Relaxed structures: Pmc21 InGaN2(110) [wurtzite (10-10)] on Pmc21 AlInN2(110) [wurtzite (10-10)]

1 cell of InGaN2(110) on 1 of AlInN2(110), with [001] along [001]; the film is strained by −1.5% and −1.5% in the plane and +1.3% along its normal. The learned potential PET-MAD placed the film on the substrate, for up to three pairs of terminations. DFT then relaxed up to 6 Å on each side of the interface, with the rest of the substrate held and the rest of the film rigid, and the same atoms of each slab alone.

The interface (14 Al, 16 Ga, 30 In and 60 N atoms), relaxed in r2SCAN+rVV10:
120
Lattice="5.3682 0 0 0 6.6342 0 0 0 56" pbc="T T F"
N 4.524 0.825 7.287
In 2.784 4.369 7.326
N 4.824 4.432 7.302
Al 2.799 0.988 7.597
N 1.851 6.121 8.027
In 5.324 2.567 8.087
Al 5.327 6.021 8.097
N 2.12 2.564 8.262
N 4.867 6.08 10.021
N 4.568 2.471 10.147
Al 2.7 2.615 10.133
In 2.69 5.978 10.088
N 1.886 1.12 10.92
Al 5.367 1.007 11
In 5.346 4.237 11.02
N 2.163 4.17 11.091
In 2.688 0.996 12.896
N 4.87 1.065 12.856
Al 2.695 4.236 12.94
N 4.572 4.103 13.016
N 1.888 2.763 13.781
Al 0.011 2.63 13.856
N 2.185 5.801 13.94
In 0.004 5.87 13.901
N 4.87 2.695 15.712
In 2.688 2.626 15.752
Al 2.695 5.865 15.796
N 4.572 5.733 15.871
N 1.888 4.392 16.637
Al 0.011 4.26 16.712
N 2.185 0.796 16.796
In 0.004 0.865 16.756
In 2.688 4.255 18.607
N 4.87 4.324 18.568
N 4.572 0.728 18.727
Al 2.695 0.861 18.652
N 1.888 6.022 19.492
In 0.004 2.495 19.612
Al 0.011 5.889 19.568
N 2.185 2.426 19.652
N 4.861 5.947 21.426
Al 2.694 2.487 21.491
In 2.676 5.878 21.482
N 4.571 2.374 21.572
N 1.885 1.028 22.342
Al 0.006 0.894 22.399
N 2.175 4.024 22.501
In 5.364 4.124 22.487
N 4.855 0.993 24.229
In 2.679 0.971 24.318
Al 2.686 4.104 24.352
N 4.569 4.002 24.477
N 2.136 5.708 25.135
Al 5.351 2.497 25.301
In 5.358 5.824 25.273
N 1.893 2.69 25.374
N 4.633 2.358 27.063
Ga 2.673 2.519 27.182
In 2.671 5.8 27.205
N 4.807 5.901 27.327
N 1.933 0.964 28.06
Ga 5.366 0.9 28.158
In 5.356 4.043 28.205
N 2.143 4.045 28.292
In 2.676 0.857 30.062
N 4.833 0.938 30.052
N 4.614 4.016 30.19
Ga 2.688 4.115 30.171
N 1.93 2.578 31.04
Ga 0.006 2.502 31.095
In 5.358 5.771 31.124
N 2.151 5.722 31.174
In 2.681 2.471 33.014
N 4.837 2.531 32.977
Ga 2.692 5.749 33.081
N 4.619 5.655 33.123
Ga 0.007 4.12 34.01
N 1.935 4.212 33.968
N 2.152 0.704 34.114
In 5.364 0.762 34.077
N 4.837 4.163 35.916
Ga 2.692 0.747 36.019
In 2.681 4.104 35.952
N 4.619 0.654 36.061
Ga 0.007 5.752 36.949
N 1.935 5.844 36.907
In 5.364 2.395 37.015
N 2.152 2.337 37.052
In 2.681 5.736 38.891
N 4.837 5.795 38.854
N 4.619 2.286 39
Ga 2.692 2.379 38.958
N 1.935 0.842 39.846
Ga 0.007 0.75 39.888
N 2.152 3.969 39.991
In 5.364 4.027 39.954
In 2.681 0.735 41.829
N 4.837 0.794 41.793
N 4.619 3.918 41.938
Ga 2.692 4.012 41.897
Ga 0.007 2.383 42.826
N 1.935 2.475 42.784
N 2.152 5.602 42.93
In 5.364 5.66 42.892
N 4.825 2.425 44.72
In 2.666 2.371 44.787
Ga 2.677 5.636 44.836
N 4.611 5.553 44.881
Ga 0.023 4.007 45.706
N 1.937 4.11 45.74
In 0.003 0.667 45.788
N 2.158 0.586 45.854
N 4.802 4.031 47.633
Ga 2.65 0.618 47.833
N 4.587 0.55 47.848
In 2.666 4.027 47.798
Ga 0.154 5.633 48.336
In 0.135 2.276 48.619
N 2.174 2.221 48.725
N 1.917 5.746 48.712

The strained slab of Pmc21 InGaN2(110) [wurtzite (10-10)] alone (16 Ga, 16 In and 32 N atoms), relaxed in r2SCAN+rVV10:
64
Lattice="5.3682 0 0 0 6.6342 0 0 0 34.56" pbc="T T F"
N 4.599 2.39 6.521
N 4.855 5.917 6.512
In 2.811 5.863 6.592
Ga 2.836 2.506 6.907
N 1.901 0.947 7.392
Ga 5.331 0.887 7.397
In 5.351 4.108 7.431
N 2.118 4.118 7.603
In 2.684 0.837 9.44
N 4.835 0.92 9.383
N 4.62 4.027 9.494
Ga 2.706 4.136 9.525
Ga 5.359 2.505 10.394
N 1.926 2.587 10.351
In 5.346 5.766 10.444
N 2.137 5.716 10.516
In 2.678 2.478 12.34
N 4.834 2.538 12.304
N 4.617 5.662 12.449
Ga 2.69 5.756 12.408
Ga 0.005 4.127 13.337
N 1.932 4.219 13.295
N 2.15 0.711 13.441
In 5.362 0.769 13.403
N 4.834 4.17 15.242
Ga 2.69 0.754 15.346
In 2.678 4.111 15.279
N 4.617 0.66 15.388
N 1.932 5.851 16.234
In 5.362 2.402 16.342
Ga 0.005 5.759 16.276
N 2.15 2.344 16.379
In 2.678 5.743 18.217
N 4.834 5.802 18.181
N 4.617 2.293 18.326
Ga 2.69 2.386 18.285
Ga 0.005 0.757 19.214
N 1.932 0.849 19.172
N 2.15 3.976 19.318
In 5.362 4.034 19.28
N 4.834 0.8 21.12
In 2.678 0.741 21.156
Ga 2.69 4.019 21.223
N 4.617 3.925 21.265
N 1.932 2.482 22.111
Ga 0.005 2.39 22.153
In 5.362 5.667 22.219
N 2.15 5.609 22.256
N 4.823 2.432 24.047
In 2.664 2.377 24.114
Ga 2.674 5.642 24.163
N 4.609 5.56 24.208
Ga 0.02 4.014 25.033
In 0.001 0.674 25.115
N 1.935 4.117 25.067
N 2.155 0.593 25.18
N 4.799 4.038 26.96
In 2.664 4.034 27.124
Ga 2.647 0.625 27.16
N 4.584 0.557 27.175
Ga 0.151 5.64 27.663
In 0.132 2.283 27.945
N 1.915 5.753 28.038
N 2.171 2.228 28.051
